Relaxed structures from a DFT study of interstitial Ti at the 30° Shockley partial in Si (Fd-3m)

They can include metastable forms and reference structures, such as a clean host or a free molecule. Learned potentials proposed many of the starting structures, and made any amorphous part.

The defect in the dipole's cell (Si576Ti, charge +2, net moment 2 μB), relaxed in r2SCAN:
577
Lattice="20.5541 -18.8822 0.9265 19.5229 18.8822 -0.7957 0 0 15.3992" pbc="T T T"
Si 11.998 9.025 -0.316
Si 27.568 9.83 -0.262
Si 16.502 5.889 -0.151
Si 25.381 6.68 -0.17
Si 25.363 9.029 -0.182
Si 14.236 9.808 -0.201
Si 14.266 12.176 -0.178
Si 16.551 3.534 -0.086
Si 23.225 3.531 -0.072
Si 23.174 5.886 -0.127
Si 18.726 6.67 -0.123
Si 18.71 9.026 -0.137
Si 20.932 9.809 -0.133
Si 20.942 12.165 -0.103
Si 16.506 12.954 -0.113
Si 23.16 12.952 -0.129
Si 23.195 15.308 -0.063
Si 21.017 2.744 -0.047
Si 16.564 15.312 -0.038
Si 18.805 16.109 -0.015
Si 12.38 -0.41 0.14
Si 18.913 -0.396 0.079
Si 14.552 0.391 0.067
Si 21.118 0.391 0.062
Si 12.421 -2.776 0.266
Si 25.745 -2.74 0.257
Si 28.091 -6.678 0.414
Si 10.289 -6.032 0.437
Si 10.283 -3.724 0.437
Si 30.328 -5.867 0.512
Si 30.382 -3.478 0.533
Si 8.049 -6.721 0.557
Si 5.879 -2.771 0.673
Si 32.637 -2.707 0.845
Si 5.953 -0.391 0.851
Si 3.788 0.41 0.943
Si 39.554 -0.406 1.069
Si 37.365 0.401 1.123
Si 4.066 2.764 1.165
Si 6.334 3.527 1.245
Si 32.829 -0.366 1.288
Si 6.378 5.891 1.32
Si 33.122 3.617 1.438
Si 33.138 5.955 1.483
Si 8.628 6.64 1.52
Si 28.702 6.727 1.613
Si 28.69 9.064 1.634
Si 10.879 9.83 1.582
Si 9.187 -0.623 1.718
Si 10.952 2.694 1.681
Si 30.914 2.882 1.658
Si 13.139 5.878 1.681
Si 26.507 5.907 1.74
Si 15.361 9.03 1.738
Si 13.175 3.516 1.762
Si 26.545 3.555 1.797
Si 19.843 5.884 1.811
Si 15.369 6.668 1.759
Si 22.06 6.667 1.799
Si 22.04 9.02 1.788
Si 17.593 9.81 1.785
Si 24.254 9.805 1.753
Si 17.611 12.169 1.815
Si 24.255 12.153 1.778
Si 19.84 12.955 1.831
Si 24.472 0.396 1.941
Si 17.679 2.746 1.862
Si 24.35 2.75 1.851
Si 19.895 3.53 1.867
Si 19.89 15.311 1.903
Si 22.114 16.109 1.885
Si 15.596 -0.398 2.041
Si 22.269 -0.399 1.977
Si 28.84 -0.368 1.964
Si 11.248 0.368 2.038
Si 17.801 0.394 2.002
Si 17.969 -16.113 2.099
Si 20.194 -15.318 2.081
Si 20.173 -3.537 2.111
Si 15.721 -2.751 2.128
Si 22.389 -2.75 2.118
Si 20.241 -12.962 2.152
Si 15.826 -12.153 2.206
Si 22.471 -12.181 2.169
Si 15.823 -9.804 2.231
Si 22.485 -9.822 2.197
Si 18.039 -9.024 2.193
Si 24.718 -9.047 2.245
Si 18.013 -6.672 2.179
Si 24.705 -6.685 2.224
Si 13.571 -5.902 2.243
Si 20.231 -5.89 2.169
Si 13.524 -3.55 2.192
Si 26.898 -3.538 2.215
Si 26.936 -5.899 2.301
Si 9.17 -2.882 2.329
Si 29.111 -2.696 2.319
Si 30.9 0.622 2.267
Si 29.205 -9.861 2.405
Si 11.389 -9.059 2.351
Si 11.375 -6.722 2.373
Si 31.463 -6.67 2.476
Si 6.944 -5.953 2.502
Si 6.961 -3.615 2.548
Si 33.708 -5.909 2.665
Si 7.257 0.366 2.7
Si 33.764 -3.546 2.754
Si 36.026 -2.77 2.823
Si 2.718 -0.405 2.861
Si 0.527 0.4 2.914
Si 36.296 -0.416 3.041
Si 34.134 0.39 3.136
Si 7.479 2.705 3.153
Si 34.205 2.771 3.312
Si 32.031 6.724 3.426
Si 9.75 3.43 3.538
Si 29.795 3.726 3.545
Si 9.756 5.82 3.478
Si 29.791 6.034 3.546
Si 11.999 9.024 3.534
Si 11.991 6.644 3.579
Si 27.583 9.816 3.587
Si 14.319 2.738 3.729
Si 27.657 2.78 3.718
Si 16.497 5.886 3.7
Si 23.183 5.888 3.722
Si 18.722 6.668 3.728
Si 25.392 6.683 3.672
Si 18.709 9.025 3.712
Si 25.37 9.032 3.666
Si 14.235 9.81 3.652
Si 20.932 9.809 3.716
Si 14.261 12.179 3.678
Si 20.947 12.167 3.745
Si 16.501 12.954 3.743
Si 23.169 12.954 3.719
Si 21.025 2.746 3.8
Si 16.544 3.528 3.767
Si 23.231 3.535 3.772
Si 16.557 15.313 3.823
Si 23.215 15.311 3.782
Si 18.794 16.108 3.843
Si 18.953 -0.394 3.917
Si 25.524 -0.397 3.908
Si 14.44 0.388 3.949
Si 21.155 0.394 3.896
Si 27.691 0.414 3.85
Si 21.278 -16.115 3.998
Si 16.889 -15.31 4.047
Si 23.52 -15.323 4.023
Si 19.049 -2.747 4.022
Si 12.227 -0.427 4.048
Si 16.92 -12.954 4.113
Si 23.576 -12.964 4.096
Si 19.14 -12.171 4.086
Si 19.144 -9.815 4.114
Si 21.368 -9.035 4.118
Si 21.346 -6.68 4.102
Si 16.902 -5.89 4.105
Si 23.571 -5.901 4.129
Si 16.843 -3.538 4.05
Si 23.518 -3.546 4.061
Si 12.415 -2.772 4.124
Si 25.735 -2.745 4.093
Si 25.819 -12.192 4.162
Si 12.51 -9.828 4.246
Si 25.843 -9.826 4.183
Si 14.715 -9.025 4.165
Si 14.692 -6.677 4.156
Si 28.093 -6.669 4.25
Si 28.084 -9.049 4.299
Si 10.245 -5.911 4.294
Si 10.225 -3.55 4.301
Si 30.355 -3.459 4.287
Si 8.047 -6.72 4.409
Si 30.329 -5.847 4.351
Si 5.918 -2.79 4.515
Si 6.133 -0.429 4.638
Si 32.635 -2.728 4.662
Si 3.925 0.392 4.747
Si 30.943 0.62 4.722
Si 32.991 -0.4 5.03
Si 39.496 -0.406 4.96
Si 37.304 0.4 5.025
Si 4.085 2.755 5.004
Si 6.348 3.517 5.078
Si 6.386 5.884 5.16
Si 33.139 3.621 5.256
Si 33.143 5.957 5.326
Si 30.939 2.872 5.373
Si 8.633 6.639 5.364
Si 10.877 9.832 5.43
Si 10.924 2.68 5.546
Si 13.129 5.869 5.536
Si 28.699 6.729 5.508
Si 28.69 9.065 5.507
Si 13.159 3.501 5.617
Si 26.537 3.56 5.635
Si 26.501 5.911 5.594
Si 15.363 6.661 5.61
Si 22.062 6.668 5.646
Si 15.36 9.024 5.587
Si 22.039 9.02 5.637
Si 17.592 9.805 5.634
Si 24.253 9.802 5.601
Si 24.251 12.15 5.632
Si 28.995 -0.348 5.695
Si 17.685 2.748 5.709
Si 24.342 2.753 5.705
Si 19.9 3.532 5.714
Si 19.846 5.885 5.658
Si 17.615 12.164 5.663
Si 19.844 12.953 5.678
Si 19.897 15.31 5.748
Si 22.124 16.109 5.727
Si 15.633 -0.398 5.847
Si 17.829 0.396 5.824
Si 24.431 0.4 5.818
Si 20.186 -15.318 5.937
Si 22.24 -0.4 5.851
Si 17.958 -16.114 5.957
Si 20.236 -12.961 6.005
Si 22.467 -12.176 6.021
Si 22.485 -9.818 6.046
Si 18.039 -9.025 6.044
Si 18.01 -6.673 6.032
Si 20.226 -5.892 6.019
Si 13.532 -3.553 6.041
Si 20.163 -3.539 5.959
Si 26.912 -3.522 6.043
Si 15.729 -2.752 5.968
Si 22.374 -2.752 5.957
Si 11.09 0.349 5.988
Si 15.83 -12.151 6.051
Si 15.823 -9.803 6.081
Si 24.719 -9.041 6.094
Si 24.71 -6.678 6.066
Si 13.577 -5.905 6.085
Si 26.944 -5.889 6.14
Si 29.14 -2.683 6.112
Si 29.205 -9.862 6.248
Si 11.39 -9.062 6.175
Si 11.38 -6.726 6.173
Si 31.455 -6.669 6.312
Si 9.144 -2.871 6.307
Si 6.937 -5.955 6.356
Si 6.943 -3.619 6.427
Si 33.697 -5.902 6.522
Si 33.744 -3.534 6.6
Si 36.003 -2.762 6.679
Si 2.78 -0.404 6.659
Si 0.587 0.4 6.724
Si 7.091 0.394 6.653
Si 36.16 -0.399 6.936
Si 9.142 -0.619 6.963
Si 33.955 0.428 7.039
Si 7.45 2.723 7.023
Si 34.165 2.789 7.165
Si 9.748 5.827 7.332
Si 32.034 6.723 7.273
Si 9.734 3.439 7.394
Si 29.854 3.554 7.374
Si 29.835 5.915 7.386
Si 11.985 6.648 7.431
Si 11.996 9.029 7.384
Si 27.569 9.831 7.436
Si 16.502 5.89 7.549
Si 25.381 6.68 7.522
Si 25.364 9.029 7.517
Si 14.235 9.809 7.5
Si 14.263 12.176 7.522
Si 27.826 0.436 7.617
Si 14.332 2.738 7.575
Si 27.662 2.783 7.55
Si 16.551 3.534 7.614
Si 23.226 3.536 7.623
Si 23.174 5.889 7.575
Si 18.727 6.67 7.577
Si 18.71 9.026 7.563
Si 20.933 9.809 7.567
Si 20.942 12.165 7.597
Si 16.504 12.953 7.587
Si 23.16 12.952 7.571
Si 23.195 15.308 7.637
Si 25.625 -0.39 7.709
Si 21.019 2.746 7.652
Si 16.56 15.312 7.663
Si 18.803 16.108 7.687
Si 21.292 -16.115 7.841
Si 12.38 -0.409 7.84
Si 18.915 -0.395 7.782
Si 14.552 0.391 7.767
Si 21.12 0.393 7.759
Si 16.868 -15.314 7.901
Si 23.532 -15.325 7.863
Si 23.581 -12.967 7.939
Si 19.134 -12.174 7.938
Si 21.347 -6.68 7.949
Si 16.835 -3.536 7.903
Si 23.507 -3.546 7.894
Si 19.042 -2.748 7.872
Si 25.72 -2.739 7.901
Si 16.911 -12.957 7.964
Si 25.825 -12.2 8.005
Si 19.144 -9.817 7.964
Si 25.844 -9.832 8.027
Si 14.709 -9.029 8.016
Si 21.368 -9.037 7.967
Si 14.682 -6.68 8.009
Si 16.892 -5.89 7.956
Si 23.574 -5.902 7.972
Si 12.422 -2.776 7.965
Si 12.495 -9.813 8.096
Si 28.085 -9.056 8.145
Si 28.088 -6.677 8.088
Si 10.29 -6.031 8.136
Si 10.284 -3.723 8.137
Si 30.388 -3.478 8.061
Si 30.326 -5.866 8.202
Si 8.05 -6.72 8.257
Si 5.879 -2.771 8.373
Si 32.63 -2.71 8.533
Si 5.953 -0.391 8.551
Si 3.788 0.41 8.643
Si 39.555 -0.407 8.77
Si 37.365 0.4 8.822
Si 4.066 2.764 8.864
Si 6.334 3.527 8.945
Si 32.836 -0.37 8.979
Si 6.378 5.891 9.019
Si 33.124 3.613 9.132
Si 33.136 5.953 9.179
Si 8.628 6.641 9.219
Si 30.913 2.88 9.342
Si 28.705 6.728 9.307
Si 28.691 9.066 9.332
Si 10.877 9.836 9.283
Si 9.187 -0.623 9.418
Si 10.952 2.694 9.38
Si 13.139 5.879 9.381
Si 26.507 5.917 9.438
Si 15.361 9.03 9.438
Si 13.175 3.516 9.462
Si 26.541 3.563 9.471
Si 19.844 5.885 9.511
Si 15.369 6.668 9.459
Si 22.06 6.668 9.5
Si 22.04 9.021 9.489
Si 17.592 9.81 9.485
Si 24.255 9.804 9.452
Si 17.611 12.169 9.515
Si 24.256 12.153 9.477
Si 19.839 12.955 9.531
Si 28.841 -0.352 9.61
Si 24.487 0.4 9.618
Si 17.68 2.747 9.562
Si 24.349 2.755 9.551
Si 19.896 3.531 9.566
Si 19.889 15.311 9.604
Si 22.114 16.109 9.586
Si 15.596 -0.398 9.741
Si 22.276 -0.392 9.679
Si 11.248 0.368 9.737
Si 17.801 0.395 9.702
Si 17.968 -16.113 9.797
Si 20.194 -15.319 9.78
Si 26.845 -3.587 9.826
Si 20.162 -3.538 9.808
Si 15.723 -2.751 9.827
Si 22.375 -2.745 9.791
Si 20.24 -12.963 9.851
Si 15.826 -12.154 9.905
Si 22.47 -12.184 9.868
Si 15.822 -9.805 9.93
Si 22.481 -9.825 9.895
Si 24.716 -9.056 9.942
Si 18.039 -9.026 9.892
Si 18.012 -6.673 9.878
Si 24.696 -6.695 9.912
Si 13.572 -5.902 9.943
Si 20.231 -5.892 9.866
Si 13.525 -3.55 9.892
Si 29.137 -2.755 9.86
Si 11.391 -9.059 10.049
Si 26.934 -5.934 9.992
Si 9.17 -2.882 10.029
Si 30.908 0.618 9.963
Si 29.204 -9.859 10.1
Si 11.376 -6.721 10.072
Si 31.458 -6.661 10.169
Si 6.944 -5.953 10.201
Si 6.962 -3.615 10.248
Si 33.705 -5.908 10.366
Si 33.747 -3.545 10.448
Si 7.258 0.366 10.399
Si 36.016 -2.771 10.524
Si 2.718 -0.405 10.562
Si 0.528 0.4 10.614
Si 36.295 -0.416 10.741
Si 34.134 0.393 10.831
Si 7.479 2.705 10.852
Si 34.207 2.774 11.009
Si 32.039 6.729 11.125
Si 9.749 3.43 11.237
Si 29.83 3.743 11.24
Si 9.755 5.821 11.178
Si 29.796 6.05 11.244
Si 11.998 9.026 11.234
Si 11.99 6.645 11.279
Si 27.584 9.815 11.286
Si 14.319 2.737 11.428
Si 27.663 2.878 11.423
Si 16.496 5.885 11.4
Si 23.183 5.888 11.422
Si 18.722 6.668 11.427
Si 25.392 6.682 11.373
Si 18.709 9.025 11.412
Si 25.37 9.032 11.366
Si 14.235 9.811 11.351
Si 20.932 9.81 11.416
Si 14.26 12.18 11.378
Si 20.948 12.167 11.444
Si 16.5 12.955 11.443
Si 23.169 12.954 11.418
Si 27.703 0.528 11.511
Si 21.024 2.747 11.5
Si 16.544 3.528 11.466
Si 23.232 3.533 11.473
Si 16.552 15.314 11.522
Si 23.216 15.311 11.482
Si 18.792 16.109 11.542
Si 18.954 -0.393 11.617
Si 25.524 -0.382 11.604
Si 14.439 0.388 11.648
Si 21.157 0.395 11.597
Si 21.278 -16.115 11.698
Si 16.891 -15.309 11.746
Si 23.52 -15.323 11.723
Si 19.05 -2.746 11.725
Si 12.226 -0.427 11.747
Si 16.92 -12.954 11.812
Si 23.576 -12.964 11.796
Si 19.14 -12.172 11.785
Si 19.143 -9.816 11.814
Si 21.368 -9.041 11.818
Si 21.338 -6.686 11.802
Si 16.903 -5.889 11.805
Si 23.572 -5.93 11.831
Si 23.424 -3.578 11.764
Si 16.844 -3.538 11.751
Si 12.415 -2.773 11.823
Si 25.629 -2.808 11.752
Ti 27.927 -1.954 11.82
Si 25.819 -12.194 11.862
Si 12.513 -9.823 11.945
Si 25.842 -9.827 11.882
Si 14.718 -9.023 11.865
Si 14.693 -6.675 11.856
Si 28.093 -6.678 11.947
Si 28.084 -9.057 11.998
Si 10.246 -5.911 11.994
Si 10.225 -3.551 12.001
Si 30.355 -3.472 12.013
Si 8.047 -6.721 12.109
Si 30.324 -5.857 12.06
Si 5.919 -2.79 12.215
Si 6.133 -0.429 12.338
Si 32.632 -2.716 12.368
Si 3.926 0.392 12.447
Si 30.961 0.65 12.413
Si 32.999 -0.39 12.734
Si 39.495 -0.406 12.659
Si 37.304 0.401 12.724
Si 4.085 2.755 12.704
Si 6.348 3.517 12.778
Si 6.386 5.884 12.861
Si 33.151 3.627 12.958
Si 33.147 5.964 13.028
Si 30.949 2.896 13.085
Si 8.633 6.639 13.064
Si 10.877 9.832 13.131
Si 10.924 2.68 13.245
Si 13.13 5.868 13.234
Si 28.701 6.729 13.211
Si 28.69 9.066 13.207
Si 13.159 3.501 13.316
Si 26.5 5.919 13.299
Si 15.363 6.66 13.309
Si 22.062 6.667 13.346
Si 15.36 9.023 13.286
Si 22.039 9.02 13.336
Si 17.592 9.806 13.333
Si 24.253 9.802 13.301
Si 24.251 12.15 13.331
Si 17.684 2.748 13.408
Si 24.341 2.747 13.405
Si 19.899 3.531 13.414
Si 26.53 3.566 13.366
Si 19.846 5.885 13.357
Si 17.615 12.165 13.361
Si 19.844 12.953 13.377
Si 19.897 15.311 13.446
Si 22.125 16.109 13.425
Si 15.632 -0.399 13.545
Si 29.058 -0.299 13.472
Si 17.827 0.396 13.523
Si 24.444 0.389 13.539
Si 20.187 -15.317 13.637
Si 22.243 -0.397 13.552
Si 17.958 -16.112 13.657
Si 20.237 -12.959 13.705
Si 22.468 -12.175 13.721
Si 22.487 -9.815 13.748
Si 18.04 -9.024 13.745
Si 18.01 -6.672 13.733
Si 20.228 -5.893 13.723
Si 13.532 -3.554 13.741
Si 20.157 -3.54 13.666
Si 15.729 -2.752 13.669
Si 22.368 -2.746 13.692
Si 11.09 0.349 13.687
Si 15.834 -12.148 13.752
Si 15.825 -9.8 13.781
Si 24.724 -9.041 13.797
Si 24.714 -6.676 13.778
Si 13.577 -5.905 13.785
Si 26.964 -5.911 13.849
Si 26.935 -3.548 13.809
Si 11.391 -9.062 13.875
Si 11.38 -6.726 13.873
Si 29.218 -2.717 13.942
Si 29.205 -9.861 13.952
Si 31.457 -6.666 14.023
Si 9.144 -2.871 14.006
Si 6.937 -5.956 14.056
Si 6.944 -3.619 14.126
Si 33.698 -5.899 14.221
Si 33.739 -3.531 14.309
Si 36 -2.76 14.379
Si 2.78 -0.404 14.358
Si 0.587 0.4 14.423
Si 7.092 0.394 14.352
Si 36.158 -0.397 14.636
Si 9.142 -0.62 14.662
Si 7.45 2.723 14.723
Si 33.953 0.432 14.752
Si 34.167 2.793 14.872
Si 9.748 5.827 15.032
Si 32.036 6.724 14.975
Si 9.734 3.439 15.093
Si 29.858 3.559 15.089
Si 29.835 5.919 15.092
Si 11.986 6.646 15.129
Si 14.332 2.737 15.274
Si 27.668 2.784 15.27
Si 25.631 -0.394 15.435
Si 27.835 0.437 15.371
Si 21.292 -16.115 15.541
Si 16.87 -15.312 15.602
Si 23.532 -15.325 15.563
Si 23.582 -12.966 15.64
Si 19.135 -12.172 15.638
Si 16.834 -3.536 15.604
Si 23.523 -3.544 15.616
Si 19.041 -2.748 15.581
Si 16.912 -12.955 15.665
Si 25.825 -12.2 15.706
Si 19.145 -9.816 15.665
Si 25.845 -9.831 15.732
Si 14.71 -9.029 15.716
Si 21.37 -9.035 15.67
Si 14.682 -6.68 15.709
Si 21.351 -6.678 15.653
Si 16.892 -5.889 15.657
Si 23.578 -5.9 15.683
Si 12.496 -9.812 15.797
Si 28.086 -9.058 15.85
